Relaxed structures from a DFT study of the etch step *SnF + *O + HF(g) + HF(g) → *SnF-F + *O-H + HF(g) (HF splitting its H-F bond over SnF and O, with a second HF as the proton's relay) on fluorinated rutile SnO2(110), with 4.7 terminal F and 4.7 bridging F per nm²

They can include metastable forms, forms that only their symmetry keeps from distorting, and reference structures, such as a clean host or a free molecule. Many lattices were held, and may come from another functional. Learned potentials proposed many of the starting structures, and made any amorphous part.

A slab (26 F, 2 H, 84 O and 48 Sn atoms), relaxed in r2SCAN+rVV10 with the first 78 atoms held:
160
Lattice="11.7086 0 0 4.0184 10.9974 0 0 0 30" pbc="T T F"
F 2.622 1.834 6.001
F 5.241 3.667 6.001
F 7.865 5.499 6.001
F 10.487 7.33 6.001
F 13.108 9.16 6
F 4.019 10.996 6
F 7.162 0.92 6.77
F 9.783 2.751 6.77
F 12.404 4.586 6.769
F 3.317 6.419 6.77
F 5.939 8.251 6.77
F 8.559 10.085 6.769
Sn 11.705 0.003 7.896
Sn 2.618 1.837 7.897
Sn 5.239 3.67 7.898
Sn 7.86 5.502 7.898
Sn 10.481 7.336 7.897
Sn 13.102 9.168 7.897
O 9.626 0.187 8.003
O 4.697 1.655 8.011
O 12.247 2.02 8.004
O 7.318 3.487 8.01
O 3.159 3.853 8.006
O 9.939 5.321 8.011
O 5.781 5.686 8.006
O 12.56 7.154 8.012
O 8.402 7.519 8.005
O 3.473 8.987 8.01
O 11.023 9.352 8.005
O 6.094 10.82 8.011
Sn 5.851 0.004 8.1
Sn 8.472 1.837 8.101
Sn 11.093 3.67 8.098
Sn 13.714 5.503 8.1
Sn 4.627 7.336 8.1
Sn 7.248 9.169 8.099
O 7.161 0.921 9.353
O 9.782 2.755 9.352
O 12.402 4.587 9.352
O 3.316 6.42 9.352
O 5.937 8.254 9.352
O 8.558 10.087 9.352
O 11.704 0.006 9.982
O 2.617 1.838 9.983
O 5.239 3.671 9.983
O 7.86 5.503 9.983
O 10.481 7.336 9.983
O 13.102 9.17 9.983
Sn 1.308 0.92 11.277
Sn 3.929 2.753 11.277
Sn 6.55 4.586 11.278
Sn 9.171 6.419 11.278
Sn 11.792 8.252 11.277
Sn 14.413 10.085 11.277
O 9.217 0.772 11.363
Sn 7.162 0.921 11.416
O 5.106 1.071 11.364
O 11.839 2.604 11.364
Sn 9.783 2.753 11.415
O 7.727 2.903 11.363
O 2.751 4.437 11.364
Sn 12.404 4.586 11.414
O 10.348 4.736 11.364
O 5.373 6.27 11.362
Sn 3.317 6.42 11.415
O 12.969 6.569 11.362
O 7.994 8.103 11.363
Sn 5.938 8.252 11.415
O 3.882 8.402 11.363
O 10.614 9.936 11.362
Sn 8.559 10.085 11.415
O 6.503 10.235 11.362
O 11.706 0.004 12.594
O 2.618 1.837 12.595
O 5.239 3.671 12.595
O 7.86 5.504 12.595
O 10.482 7.336 12.595
O 13.102 9.169 12.594
O 7.169 0.927 13.441
O 9.789 2.758 13.448
O 8.542 10.075 13.449
O 12.414 4.593 13.455
O 3.312 6.422 13.463
O 5.932 8.256 13.464
Sn 11.703 0.01 14.634
Sn 2.622 1.836 14.622
Sn 10.482 7.333 14.625
Sn 13.099 9.172 14.634
Sn 5.848 0.004 14.716
O 9.647 0.156 14.677
O 4.682 1.698 14.703
O 12.278 1.989 14.681
O 7.301 3.513 14.67
Sn 5.254 3.683 14.69
O 3.192 3.82 14.737
O 9.901 5.356 14.719
Sn 7.843 5.497 14.694
O 5.797 5.662 14.675
O 12.538 7.192 14.692
O 8.42 7.484 14.73
O 3.445 9.026 14.699
O 11.04 9.318 14.663
O 6.069 10.849 14.686
Sn 8.479 1.845 14.761
Sn 11.097 3.675 14.761
Sn 13.72 5.509 14.796
Sn 4.622 7.341 14.787
Sn 7.236 9.164 14.786
O 7.167 0.87 16.021
O 8.562 10.13 16.044
O 9.814 2.722 16.051
O 12.369 4.616 16.057
O 3.32 6.442 16.09
O 5.929 8.257 16.096
O 11.696 0.004 16.706
O 2.62 1.791 16.683
O 10.487 7.395 16.687
O 13.078 9.2 16.709
O 5.31 3.702 16.79
O 7.784 5.475 16.792
Sn 3.883 2.797 17.88
O 7.735 2.878 17.875
O 2.69 4.436 17.931
Sn 9.16 6.461 17.889
Sn 1.286 0.934 17.964
O 11.853 2.586 18.028
O 10.304 4.783 18.029
O 8.036 8.174 18.005
Sn 11.791 8.272 17.974
Sn 14.42 10.071 17.966
O 9.228 0.712 18.092
Sn 7.178 0.94 18.062
O 5.101 1.125 18.133
Sn 9.779 2.762 18.136
Sn 12.366 4.621 18.147
O 12.936 6.631 18.054
O 3.865 8.429 18.088
O 10.623 9.946 18.15
Sn 8.535 10.138 18.098
O 6.476 10.291 18.081
O 5.397 6.235 18.16
Sn 3.318 6.4 18.191
Sn 5.95 8.238 18.193
Sn 6.569 4.556 18.337
F 11.695 0.012 19.306
F 2.602 1.842 19.268
F 10.473 7.378 19.274
F 13.093 9.184 19.318
F 4.781 3.727 19.357
F 7.955 5.921 19.352
F 9.794 2.701 20.04
F 7.225 0.975 20.117
F 6.987 3.898 20.11
F 12.395 4.59 20.053
F 3.24 6.422 20.095
F 6.003 8.354 20.097
F 8.51 10.177 20.115
H 6.286 1.091 20.735
H 4.838 0.185 20.807
F 5.262 1.025 21.27

A slab (26 F, 2 H, 84 O and 48 Sn atoms), relaxed in r2SCAN+rVV10 with the first 78 atoms held:
160
Lattice="11.7086 0 0 4.0184 10.9974 0 0 0 30" pbc="T T F"
F 2.622 1.834 6.001
F 5.241 3.667 6.001
F 7.865 5.499 6.001
F 10.487 7.33 6.001
F 13.108 9.16 6
F 4.019 10.996 6
F 7.162 0.92 6.77
F 9.783 2.751 6.77
F 12.404 4.586 6.769
F 3.317 6.419 6.77
F 5.939 8.251 6.77
F 8.559 10.085 6.769
Sn 11.705 0.003 7.896
Sn 2.618 1.837 7.897
Sn 5.239 3.67 7.898
Sn 7.86 5.502 7.898
Sn 10.481 7.336 7.897
Sn 13.102 9.168 7.897
O 9.626 0.187 8.003
O 4.697 1.655 8.011
O 12.247 2.02 8.004
O 7.318 3.487 8.01
O 3.159 3.853 8.006
O 9.939 5.321 8.011
O 5.781 5.686 8.006
O 12.56 7.154 8.012
O 8.402 7.519 8.005
O 3.473 8.987 8.01
O 11.023 9.352 8.005
O 6.094 10.82 8.011
Sn 5.851 0.004 8.1
Sn 8.472 1.837 8.101
Sn 11.093 3.67 8.098
Sn 13.714 5.503 8.1
Sn 4.627 7.336 8.1
Sn 7.248 9.169 8.099
O 7.161 0.921 9.353
O 9.782 2.755 9.352
O 12.402 4.587 9.352
O 3.316 6.42 9.352
O 5.937 8.254 9.352
O 8.558 10.087 9.352
O 11.704 0.006 9.982
O 2.617 1.838 9.983
O 5.239 3.671 9.983
O 7.86 5.503 9.983
O 10.481 7.336 9.983
O 13.102 9.17 9.983
Sn 1.308 0.92 11.277
Sn 3.929 2.753 11.277
Sn 6.55 4.586 11.278
Sn 9.171 6.419 11.278
Sn 11.792 8.252 11.277
Sn 14.413 10.085 11.277
O 9.217 0.772 11.363
Sn 7.162 0.921 11.416
O 5.106 1.071 11.364
O 11.839 2.604 11.364
Sn 9.783 2.753 11.415
O 7.727 2.903 11.363
O 2.751 4.437 11.364
Sn 12.404 4.586 11.414
O 10.348 4.736 11.364
O 5.373 6.27 11.362
Sn 3.317 6.42 11.415
O 12.969 6.569 11.362
O 7.994 8.103 11.363
Sn 5.938 8.252 11.415
O 3.882 8.402 11.363
O 10.614 9.936 11.362
Sn 8.559 10.085 11.415
O 6.503 10.235 11.362
O 11.706 0.004 12.594
O 2.618 1.837 12.595
O 5.239 3.671 12.595
O 7.86 5.504 12.595
O 10.482 7.336 12.595
O 13.102 9.169 12.594
O 9.793 2.738 13.447
O 7.182 0.91 13.451
O 12.428 4.579 13.451
O 3.32 6.405 13.46
O 5.949 8.244 13.461
O 8.556 10.061 13.46
Sn 0.002 0.003 14.634
Sn 2.632 1.822 14.618
O 7.308 3.504 14.649
Sn 10.489 7.322 14.624
Sn 13.109 9.162 14.631
O 9.65 0.149 14.702
O 4.69 1.687 14.677
O 12.29 1.982 14.692
Sn 5.264 3.668 14.679
Sn 11.101 3.666 14.746
O 9.904 5.347 14.693
Sn 7.848 5.488 14.691
O 5.8 5.648 14.689
O 12.545 7.183 14.67
O 8.426 7.481 14.745
O 3.454 9.02 14.673
O 11.047 9.309 14.686
O 6.078 10.841 14.662
Sn 9.877 10.991 14.731
Sn 8.48 1.838 14.783
O 3.199 3.808 14.766
Sn 2.015 5.502 14.798
Sn 4.63 7.334 14.773
Sn 7.244 9.161 14.798
O 9.826 2.727 16.045
O 12.355 4.623 16.046
O 7.132 0.901 16.058
O 3.319 6.454 16.08
O 5.919 8.26 16.086
O 8.548 10.172 16.079
O 2.673 1.731 16.682
O 10.511 7.34 16.68
O 13.12 9.155 16.698
O 4.064 10.957 16.699
O 5.344 3.622 16.779
O 7.809 5.414 16.779
Sn 3.843 2.853 17.845
O 2.672 4.458 17.849
O 7.779 2.84 17.879
Sn 9.175 6.41 17.88
O 8.025 8.082 17.915
Sn 14.463 10.034 17.948
O 9.318 0.69 18.011
Sn 1.32 0.898 17.975
O 11.894 2.563 17.994
O 10.322 4.752 18.049
Sn 11.805 8.251 17.957
O 10.647 9.927 18.007
Sn 7.288 0.881 18.111
Sn 9.823 2.731 18.131
Sn 12.367 4.613 18.139
O 5.413 6.194 18.108
O 12.947 6.618 18.07
O 3.89 8.399 18.103
Sn 8.563 10.016 18.133
O 6.501 10.249 18.103
Sn 3.333 6.39 18.18
Sn 5.966 8.193 18.183
Sn 6.591 4.511 18.324
O 5.084 1.158 18.397
F 2.608 1.883 19.253
F 4.727 3.819 19.307
F 7.975 5.838 19.345
F 10.465 7.377 19.252
F 13.099 9.189 19.291
F 4.033 10.981 19.302
H 5.036 1.24 19.436
F 9.848 2.646 20.033
F 12.454 4.536 20.039
F 8.681 10.017 20.037
F 7.301 0.81 20.054
F 6.938 3.807 20.093
F 3.264 6.368 20.081
F 6.045 8.25 20.085
H 6.044 1.446 20.931
F 5.107 1.601 20.861

A slab (26 F, 2 H, 84 O and 48 Sn atoms), relaxed in r2SCAN+rVV10 with the first 78 atoms held:
160
Lattice="11.7086 0 0 4.0184 10.9974 0 0 0 30" pbc="T T F"
F 2.622 1.834 6.001
F 5.241 3.667 6.001
F 7.865 5.499 6.001
F 10.487 7.33 6.001
F 13.108 9.16 6
F 4.019 10.996 6
F 7.162 0.92 6.77
F 9.783 2.751 6.77
F 12.404 4.586 6.769
F 3.317 6.419 6.77
F 5.939 8.251 6.77
F 8.559 10.085 6.769
Sn 11.705 0.003 7.896
Sn 2.618 1.837 7.897
Sn 5.239 3.67 7.898
Sn 7.86 5.502 7.898
Sn 10.481 7.336 7.897
Sn 13.102 9.168 7.897
O 9.626 0.187 8.003
O 4.697 1.655 8.011
O 12.247 2.02 8.004
O 7.318 3.487 8.01
O 3.159 3.853 8.006
O 9.939 5.321 8.011
O 5.781 5.686 8.006
O 12.56 7.154 8.012
O 8.402 7.519 8.005
O 3.473 8.987 8.01
O 11.023 9.352 8.005
O 6.094 10.82 8.011
Sn 5.851 0.004 8.1
Sn 8.472 1.837 8.101
Sn 11.093 3.67 8.098
Sn 13.714 5.503 8.1
Sn 4.627 7.336 8.1
Sn 7.248 9.169 8.099
O 7.161 0.921 9.353
O 9.782 2.755 9.352
O 12.402 4.587 9.352
O 3.316 6.42 9.352
O 5.937 8.254 9.352
O 8.558 10.087 9.352
O 11.704 0.006 9.982
O 2.617 1.838 9.983
O 5.239 3.671 9.983
O 7.86 5.503 9.983
O 10.481 7.336 9.983
O 13.102 9.17 9.983
Sn 1.308 0.92 11.277
Sn 3.929 2.753 11.277
Sn 6.55 4.586 11.278
Sn 9.171 6.419 11.278
Sn 11.792 8.252 11.277
Sn 14.413 10.085 11.277
O 9.217 0.772 11.363
Sn 7.162 0.921 11.416
O 5.106 1.071 11.364
O 11.839 2.604 11.364
Sn 9.783 2.753 11.415
O 7.727 2.903 11.363
O 2.751 4.437 11.364
Sn 12.404 4.586 11.414
O 10.348 4.736 11.364
O 5.373 6.27 11.362
Sn 3.317 6.42 11.415
O 12.969 6.569 11.362
O 7.994 8.103 11.363
Sn 5.938 8.252 11.415
O 3.882 8.402 11.363
O 10.614 9.936 11.362
Sn 8.559 10.085 11.415
O 6.503 10.235 11.362
O 11.706 0.004 12.594
O 2.618 1.837 12.595
O 5.239 3.671 12.595
O 7.86 5.504 12.595
O 10.482 7.336 12.595
O 13.102 9.169 12.594
O 7.166 0.922 13.452
O 9.788 2.757 13.457
O 12.406 4.59 13.459
O 3.316 6.425 13.462
O 5.934 8.254 13.462
O 8.554 10.082 13.455
Sn 11.706 0.007 14.631
Sn 2.622 1.841 14.636
Sn 7.856 5.503 14.644
Sn 10.481 7.337 14.634
Sn 13.102 9.171 14.635
O 9.649 0.156 14.686
O 4.678 1.69 14.681
O 12.274 1.989 14.695
O 7.296 3.52 14.685
Sn 5.24 3.674 14.652
O 3.185 3.824 14.693
O 9.913 5.356 14.698
O 5.802 5.656 14.69
O 12.537 7.19 14.692
O 8.424 7.486 14.696
O 3.449 9.021 14.692
O 11.045 9.321 14.683
O 6.073 10.855 14.692
Sn 5.85 0.006 14.759
Sn 8.475 1.842 14.772
Sn 11.097 3.675 14.781
Sn 13.717 5.508 14.785
Sn 4.626 7.338 14.791
Sn 7.244 9.168 14.78
O 7.162 0.913 16.06
O 9.781 2.757 16.071
O 12.398 4.601 16.079
O 3.317 6.424 16.089
O 5.94 8.256 16.091
O 8.565 10.088 16.067
O 2.639 1.836 16.702
O 5.248 3.672 16.727
O 7.843 5.504 16.717
O 10.479 7.352 16.703
O 13.095 9.173 16.705
O 15.723 10.994 16.695
Sn 1.302 0.929 17.935
Sn 9.168 6.427 17.949
O 9.236 0.735 18.03
O 5.096 1.103 18.049
O 11.859 2.581 18.015
Sn 3.925 2.757 17.993
O 7.709 2.93 18.035
Sn 6.552 4.586 18.024
Sn 11.794 8.253 17.966
Sn 14.414 10.084 17.958
Sn 7.169 0.922 18.134
O 2.762 4.41 18.054
O 10.318 4.772 18.063
O 5.4 6.25 18.082
O 12.945 6.607 18.062
O 8.025 8.096 18.077
O 3.86 8.438 18.065
O 10.635 9.91 18.084
Sn 8.557 10.095 18.144
O 6.487 10.277 18.064
Sn 9.787 2.756 18.159
Sn 12.401 4.591 18.172
Sn 3.319 6.417 18.186
Sn 5.937 8.259 18.188
F 11.702 0.017 19.283
F 2.564 1.849 19.283
F 5.162 3.741 19.297
F 7.868 5.572 19.3
F 10.477 7.345 19.296
F 13.097 9.182 19.302
F 7.23 0.946 20.066
F 9.856 2.659 20.059
F 12.395 4.588 20.076
F 3.301 6.454 20.089
F 5.957 8.307 20.093
F 8.589 10.174 20.081
H 4.679 0.707 20.811
H 7.211 2.567 20.81
F 7.234 3.505 20.805
F 4.66 1.641 20.912

A slab (26 F, 2 H, 84 O and 48 Sn atoms), relaxed in r2SCAN+rVV10 with the first 78 atoms held:
160
Lattice="11.7086 0 0 4.0184 10.9974 0 0 0 30" pbc="T T F"
F 2.622 1.834 6.001
F 5.241 3.667 6.001
F 7.865 5.499 6.001
F 10.487 7.33 6.001
F 13.108 9.16 6
F 4.019 10.996 6
F 7.162 0.92 6.77
F 9.783 2.751 6.77
F 12.404 4.586 6.769
F 3.317 6.419 6.77
F 5.939 8.251 6.77
F 8.559 10.085 6.769
Sn 11.705 0.003 7.896
Sn 2.618 1.837 7.897
Sn 5.239 3.67 7.898
Sn 7.86 5.502 7.898
Sn 10.481 7.336 7.897
Sn 13.102 9.168 7.897
O 9.626 0.187 8.003
O 4.697 1.655 8.011
O 12.247 2.02 8.004
O 7.318 3.487 8.01
O 3.159 3.853 8.006
O 9.939 5.321 8.011
O 5.781 5.686 8.006
O 12.56 7.154 8.012
O 8.402 7.519 8.005
O 3.473 8.987 8.01
O 11.023 9.352 8.005
O 6.094 10.82 8.011
Sn 5.851 0.004 8.1
Sn 8.472 1.837 8.101
Sn 11.093 3.67 8.098
Sn 13.714 5.503 8.1
Sn 4.627 7.336 8.1
Sn 7.248 9.169 8.099
O 7.161 0.921 9.353
O 9.782 2.755 9.352
O 12.402 4.587 9.352
O 3.316 6.42 9.352
O 5.937 8.254 9.352
O 8.558 10.087 9.352
O 11.704 0.006 9.982
O 2.617 1.838 9.983
O 5.239 3.671 9.983
O 7.86 5.503 9.983
O 10.481 7.336 9.983
O 13.102 9.17 9.983
Sn 1.308 0.92 11.277
Sn 3.929 2.753 11.277
Sn 6.55 4.586 11.278
Sn 9.171 6.419 11.278
Sn 11.792 8.252 11.277
Sn 14.413 10.085 11.277
O 9.217 0.772 11.363
Sn 7.162 0.921 11.416
O 5.106 1.071 11.364
O 11.839 2.604 11.364
Sn 9.783 2.753 11.415
O 7.727 2.903 11.363
O 2.751 4.437 11.364
Sn 12.404 4.586 11.414
O 10.348 4.736 11.364
O 5.373 6.27 11.362
Sn 3.317 6.42 11.415
O 12.969 6.569 11.362
O 7.994 8.103 11.363
Sn 5.938 8.252 11.415
O 3.882 8.402 11.363
O 10.614 9.936 11.362
Sn 8.559 10.085 11.415
O 6.503 10.235 11.362
O 11.706 0.004 12.594
O 2.618 1.837 12.595
O 5.239 3.671 12.595
O 7.86 5.504 12.595
O 10.482 7.336 12.595
O 13.102 9.169 12.594
O 7.165 0.919 13.452
O 9.792 2.758 13.457
O 12.404 4.588 13.461
O 3.319 6.423 13.461
O 5.938 8.25 13.461
O 8.556 10.079 13.457
Sn 11.707 0.004 14.626
Sn 7.863 5.505 14.626
Sn 10.482 7.337 14.636
Sn 13.104 9.17 14.634
O 9.649 0.156 14.682
O 4.68 1.682 14.665
Sn 2.629 1.845 14.663
O 12.277 1.988 14.718
O 7.289 3.522 14.703
Sn 5.23 3.664 14.662
O 3.181 3.825 14.674
O 9.921 5.355 14.682
O 5.805 5.647 14.72
O 12.538 7.189 14.691
O 8.427 7.489 14.688
O 3.449 9.018 14.684
O 11.047 9.32 14.687
O 6.075 10.86 14.705
Sn 5.848 0.002 14.765
Sn 8.475 1.841 14.762
Sn 11.1 3.675 14.79
Sn 13.716 5.506 14.781
Sn 4.626 7.335 14.79
Sn 7.248 9.172 14.786
O 7.162 0.919 16.056
O 9.768 2.764 16.07
O 12.413 4.592 16.091
O 3.311 6.416 16.088
O 5.934 8.268 16.077
O 8.567 10.092 16.084
O 2.677 1.862 16.746
O 5.197 3.628 16.745
O 7.894 5.509 16.684
O 10.485 7.34 16.707
O 13.102 9.171 16.703
O 15.708 10.986 16.684
Sn 1.295 0.924 17.895
Sn 6.554 4.606 17.886
O 9.239 0.739 18.043
O 11.832 2.578 18.013
O 5.402 6.267 18.004
Sn 9.178 6.427 17.973
Sn 11.801 8.246 17.959
Sn 14.412 10.082 17.965
O 6.487 10.272 18.049
Sn 7.176 0.913 18.122
O 5.11 1.1 18.108
O 7.692 2.926 18.056
O 2.782 4.396 18.133
O 10.325 4.776 18.065
O 12.955 6.595 18.075
O 8.02 8.073 18.053
O 3.855 8.438 18.063
O 10.65 9.91 18.061
Sn 3.939 2.741 18.172
Sn 9.775 2.766 18.156
Sn 12.409 4.577 18.188
Sn 3.329 6.415 18.184
Sn 5.936 8.265 18.17
Sn 8.56 10.082 18.177
F 11.703 0.016 19.271
F 2.427 1.835 19.3
F 5.314 3.86 19.302
F 7.855 5.499 19.27
F 10.492 7.348 19.305
F 13.096 9.173 19.304
F 7.27 0.872 20.074
F 9.725 2.735 20.065
F 12.357 4.576 20.093
F 3.346 6.445 20.09
F 5.946 8.26 20.074
F 8.605 10.051 20.082
F 4.305 2.15 20.623
H 6.963 1.935 21.123
H 5.125 2.387 21.082
F 6.492 2.603 21.626

A slab (26 F, 2 H, 84 O and 48 Sn atoms), relaxed in r2SCAN+rVV10 with the first 78 atoms held:
160
Lattice="11.7086 0 0 4.0184 10.9974 0 0 0 30" pbc="T T F"
F 2.622 1.834 6.001
F 5.241 3.667 6.001
F 7.865 5.499 6.001
F 10.487 7.33 6.001
F 13.108 9.16 6
F 4.019 10.996 6
F 7.162 0.92 6.77
F 9.783 2.751 6.77
F 12.404 4.586 6.769
F 3.317 6.419 6.77
F 5.939 8.251 6.77
F 8.559 10.085 6.769
Sn 11.705 0.003 7.896
Sn 2.618 1.837 7.897
Sn 5.239 3.67 7.898
Sn 7.86 5.502 7.898
Sn 10.481 7.336 7.897
Sn 13.102 9.168 7.897
O 9.626 0.187 8.003
O 4.697 1.655 8.011
O 12.247 2.02 8.004
O 7.318 3.487 8.01
O 3.159 3.853 8.006
O 9.939 5.321 8.011
O 5.781 5.686 8.006
O 12.56 7.154 8.012
O 8.402 7.519 8.005
O 3.473 8.987 8.01
O 11.023 9.352 8.005
O 6.094 10.82 8.011
Sn 5.851 0.004 8.1
Sn 8.472 1.837 8.101
Sn 11.093 3.67 8.098
Sn 13.714 5.503 8.1
Sn 4.627 7.336 8.1
Sn 7.248 9.169 8.099
O 7.161 0.921 9.353
O 9.782 2.755 9.352
O 12.402 4.587 9.352
O 3.316 6.42 9.352
O 5.937 8.254 9.352
O 8.558 10.087 9.352
O 11.704 0.006 9.982
O 2.617 1.838 9.983
O 5.239 3.671 9.983
O 7.86 5.503 9.983
O 10.481 7.336 9.983
O 13.102 9.17 9.983
Sn 1.308 0.92 11.277
Sn 3.929 2.753 11.277
Sn 6.55 4.586 11.278
Sn 9.171 6.419 11.278
Sn 11.792 8.252 11.277
Sn 14.413 10.085 11.277
O 9.217 0.772 11.363
Sn 7.162 0.921 11.416
O 5.106 1.071 11.364
O 11.839 2.604 11.364
Sn 9.783 2.753 11.415
O 7.727 2.903 11.363
O 2.751 4.437 11.364
Sn 12.404 4.586 11.414
O 10.348 4.736 11.364
O 5.373 6.27 11.362
Sn 3.317 6.42 11.415
O 12.969 6.569 11.362
O 7.994 8.103 11.363
Sn 5.938 8.252 11.415
O 3.882 8.402 11.363
O 10.614 9.936 11.362
Sn 8.559 10.085 11.415
O 6.503 10.235 11.362
O 11.706 0.004 12.594
O 2.618 1.837 12.595
O 5.239 3.671 12.595
O 7.86 5.504 12.595
O 10.482 7.336 12.595
O 13.102 9.169 12.594
O 7.164 0.928 13.458
O 9.783 2.757 13.461
O 12.403 4.586 13.461
O 3.318 6.42 13.461
O 5.931 8.252 13.457
O 8.556 10.09 13.453
Sn 11.706 0.006 14.628
Sn 2.619 1.837 14.634
Sn 5.24 3.671 14.636
Sn 7.86 5.503 14.632
Sn 10.488 7.34 14.649
Sn 13.096 9.165 14.649
O 9.649 0.15 14.696
O 4.675 1.688 14.691
O 12.272 1.989 14.685
O 7.296 3.52 14.692
O 3.185 3.819 14.689
O 9.918 5.357 14.709
O 5.804 5.653 14.685
O 12.54 7.183 14.679
O 8.43 7.486 14.694
O 3.447 9.02 14.709
O 11.044 9.323 14.667
O 6.073 10.851 14.687
Sn 5.855 0.007 14.768
Sn 8.475 1.837 14.785
Sn 11.095 3.672 14.788
Sn 13.715 5.502 14.781
Sn 4.624 7.334 14.788
Sn 7.248 9.167 14.767
O 7.162 0.912 16.082
O 9.788 2.745 16.081
O 12.41 4.588 16.086
O 3.315 6.413 16.086
O 5.953 8.243 16.073
O 8.565 10.082 16.061
O 11.713 0.021 16.689
O 2.617 1.842 16.702
O 5.241 3.674 16.705
O 7.845 5.507 16.695
O 10.506 7.37 16.724
O 13.059 9.163 16.722
Sn 9.175 6.415 17.92
Sn 14.422 10.083 17.914
Sn 1.31 0.925 17.962
O 5.078 1.1 18.043
Sn 3.927 2.759 17.955
Sn 6.551 4.586 17.97
O 10.325 4.755 18.031
O 3.878 8.432 18.015
O 6.484 10.27 18.034
O 9.236 0.737 18.064
O 11.865 2.571 18.065
O 7.705 2.936 18.055
O 2.774 4.41 18.071
O 5.4 6.236 18.067
O 12.944 6.606 18.096
O 8.027 8.085 18.07
Sn 11.788 8.261 18.081
O 10.619 9.906 18.108
Sn 8.551 10.093 18.134
Sn 7.164 0.925 18.173
Sn 9.787 2.749 18.173
Sn 12.401 4.591 18.183
Sn 3.317 6.427 18.181
Sn 5.943 8.25 18.162
F 2.629 1.831 19.299
F 5.241 3.655 19.302
F 7.87 5.511 19.282
F 10.443 7.243 19.299
F 13.225 9.161 19.285
F 4.021 10.991 19.276
F 7.084 0.946 20.08
F 9.768 2.751 20.077
F 12.395 4.566 20.087
F 3.352 6.437 20.084
F 5.952 8.29 20.067
F 8.436 10.181 20.072
F 11.398 8.954 20.887
H 10.858 9.507 21.448
H 9.184 10.402 21.442
F 9.779 10.335 22.177

A slab (26 F, 2 H, 84 O and 48 Sn atoms), relaxed in r2SCAN+rVV10 with the first 78 atoms held:
160
Lattice="11.7086 0 0 4.0184 10.9974 0 0 0 30" pbc="T T F"
F 2.622 1.834 6.001
F 5.241 3.667 6.001
F 7.865 5.499 6.001
F 10.487 7.33 6.001
F 13.108 9.16 6
F 4.019 10.996 6
F 7.162 0.92 6.77
F 9.783 2.751 6.77
F 12.404 4.586 6.769
F 3.317 6.419 6.77
F 5.939 8.251 6.77
F 8.559 10.085 6.769
Sn 11.705 0.003 7.896
Sn 2.618 1.837 7.897
Sn 5.239 3.67 7.898
Sn 7.86 5.502 7.898
Sn 10.481 7.336 7.897
Sn 13.102 9.168 7.897
O 9.626 0.187 8.003
O 4.697 1.655 8.011
O 12.247 2.02 8.004
O 7.318 3.487 8.01
O 3.159 3.853 8.006
O 9.939 5.321 8.011
O 5.781 5.686 8.006
O 12.56 7.154 8.012
O 8.402 7.519 8.005
O 3.473 8.987 8.01
O 11.023 9.352 8.005
O 6.094 10.82 8.011
Sn 5.851 0.004 8.1
Sn 8.472 1.837 8.101
Sn 11.093 3.67 8.098
Sn 13.714 5.503 8.1
Sn 4.627 7.336 8.1
Sn 7.248 9.169 8.099
O 7.161 0.921 9.353
O 9.782 2.755 9.352
O 12.402 4.587 9.352
O 3.316 6.42 9.352
O 5.937 8.254 9.352
O 8.558 10.087 9.352
O 11.704 0.006 9.982
O 2.617 1.838 9.983
O 5.239 3.671 9.983
O 7.86 5.503 9.983
O 10.481 7.336 9.983
O 13.102 9.17 9.983
Sn 1.308 0.92 11.277
Sn 3.929 2.753 11.277
Sn 6.55 4.586 11.278
Sn 9.171 6.419 11.278
Sn 11.792 8.252 11.277
Sn 14.413 10.085 11.277
O 9.217 0.772 11.363
Sn 7.162 0.921 11.416
O 5.106 1.071 11.364
O 11.839 2.604 11.364
Sn 9.783 2.753 11.415
O 7.727 2.903 11.363
O 2.751 4.437 11.364
Sn 12.404 4.586 11.414
O 10.348 4.736 11.364
O 5.373 6.27 11.362
Sn 3.317 6.42 11.415
O 12.969 6.569 11.362
O 7.994 8.103 11.363
Sn 5.938 8.252 11.415
O 3.882 8.402 11.363
O 10.614 9.936 11.362
Sn 8.559 10.085 11.415
O 6.503 10.235 11.362
O 11.706 0.004 12.594
O 2.618 1.837 12.595
O 5.239 3.671 12.595
O 7.86 5.504 12.595
O 10.482 7.336 12.595
O 13.102 9.169 12.594
O 7.156 0.916 13.441
O 9.8 2.767 13.448
O 8.554 10.081 13.448
O 12.405 4.594 13.463
O 3.318 6.426 13.464
O 5.93 8.245 13.456
Sn 0.001 0.003 14.624
Sn 7.862 5.499 14.623
Sn 10.48 7.34 14.634
Sn 13.103 9.174 14.633
O 9.654 0.16 14.662
O 4.681 1.679 14.669
Sn 8.476 1.84 14.715
Sn 2.633 1.851 14.693
O 12.276 1.992 14.73
O 7.284 3.517 14.702
Sn 5.224 3.661 14.691
O 3.18 3.829 14.676
O 9.922 5.354 14.685
O 5.803 5.645 14.737
O 12.536 7.193 14.699
O 8.423 7.479 14.682
O 3.447 9.021 14.691
O 11.048 9.321 14.678
O 6.076 10.867 14.718
Sn 5.845 0 14.761
Sn 11.105 3.68 14.786
Sn 13.715 5.509 14.787
Sn 4.622 7.333 14.797
Sn 7.245 9.167 14.762
O 7.211 0.9 16.022
O 9.742 2.766 16.043
O 12.407 4.596 16.097
O 3.299 6.422 16.091
O 5.925 8.294 16.058
O 8.581 10.045 16.051
O 11.653 0.019 16.687
O 7.907 5.484 16.684
O 10.489 7.344 16.706
O 13.088 9.202 16.708
O 2.677 1.898 16.792
O 5.19 3.614 16.792
Sn 1.278 0.944 17.888
O 5.134 1.053 17.877
Sn 6.531 4.642 17.884
O 5.401 6.325 17.936
O 11.765 2.59 18.003
Sn 9.171 6.443 17.964
O 8.011 8.082 18.028
Sn 11.808 8.24 17.964
Sn 14.401 10.091 17.974
O 6.48 10.292 18.03
O 9.211 0.766 18.149
Sn 7.145 0.911 18.063
Sn 9.749 2.793 18.097
O 7.684 2.925 18.139
O 10.31 4.781 18.078
O 12.955 6.594 18.086
Sn 5.923 8.3 18.149
O 3.84 8.453 18.053
O 10.673 9.905 18.088
Sn 8.558 10.09 18.136
O 2.781 4.401 18.166
Sn 12.419 4.57 18.194
Sn 3.34 6.411 18.192
Sn 3.956 2.722 18.339
F 11.672 0.027 19.274
F 7.869 5.515 19.269
F 10.483 7.35 19.305
F 13.096 9.182 19.318
F 2.197 1.889 19.353
F 5.35 4.115 19.36
F 8.621 10.054 20.04
F 7.103 0.872 20.12
F 4.43 2.1 20.112
F 9.747 2.827 20.111
F 12.287 4.574 20.098
F 3.347 6.504 20.096
F 5.949 8.27 20.055
H 7.337 1.777 20.748
H 8.692 2.826 20.823
F 7.769 2.703 21.297
